Relaxed crystal structures

K2GdScS4 (P2/m), relaxed in r2SCAN:
{"group": "P2/m", "cell": {"a": 6.86, "b": 3.961, "c": 7.638, "beta": 107.38}, "sites": [["Gd", "1a", 0, 0, 0], ["Sc", "1e", 0.5, 0.5, 0], ["K", "1f", 0, 0.5, 0.5], ["K", "1g", 0.5, 0, 0.5], ["S", "2m", 0.7192, 0, 0.1956], ["S", "2n", 0.2477, 0.5, 0.2014]]}

KNaGdScS4 (P2/m), relaxed in r2SCAN:
{"group": "P2/m", "cell": {"a": 6.801, "b": 3.925, "c": 14.594, "beta": 108.05}, "sites": [["K", "1b", 0, 0.5, 0], ["K", "1d", 0.5, 0, 0], ["Na", "1f", 0, 0.5, 0.5], ["Na", "1g", 0.5, 0, 0.5], ["Gd", "2m", 0.0097, 0, 0.2643], ["Sc", "2n", 0.5093, 0.5, 0.2639], ["S", "2m", 0.7329, 0, 0.368], ["S", "2m", 0.2865, 0, 0.1604], ["S", "2n", 0.2615, 0.5, 0.371], ["S", "2n", 0.7577, 0.5, 0.1572]]}

GdScN2 (R-3m), relaxed in r2SCAN:
{"group": "R-3m", "cell": {"a": 3.352, "c": 16.459}, "sites": [["Gd", "3a", 0, 0, 0], ["Sc", "3b", 0, 0, 0.5], ["N", "6c", 0, 0, 0.244]]}

KNaGdScS4 (P21/c), relaxed in r2SCAN:
{"group": "P2_1/c", "cell": {"a": 14.595, "b": 7.857, "c": 6.787, "beta": 108.1}, "sites": [["K", "4e", 0.0004, 0.1254, 0.2595], ["Na", "4e", 0.5002, 0.125, 0.2452], ["Gd", "4e", 0.2641, 0.3789, 0.2593], ["Sc", "4e", 0.264, 0.8724, 0.2591], ["S", "4e", 0.3709, 0.3858, 0.9875], ["S", "4e", 0.3679, 0.8643, 0.0042], ["S", "4e", 0.1567, 0.3864, 0.5309], ["S", "4e", 0.1607, 0.8636, 0.5142]]}

KNaGdScS4 (P21/m), relaxed in r2SCAN:
{"group": "P2_1/m", "cell": {"a": 6.802, "b": 3.923, "c": 14.59, "beta": 108.1}, "sites": [["K", "2e", 0.2447, 0.25, 0.9968], ["Na", "2e", 0.2556, 0.25, 0.5015], ["Gd", "2e", 0.76, 0.25, 0.2643], ["Sc", "2e", 0.2596, 0.75, 0.2637], ["S", "2e", 0.4824, 0.25, 0.3673], ["S", "2e", 0.0376, 0.25, 0.1608], ["S", "2e", 0.0128, 0.75, 0.3717], ["S", "2e", 0.5068, 0.75, 0.1564]]}
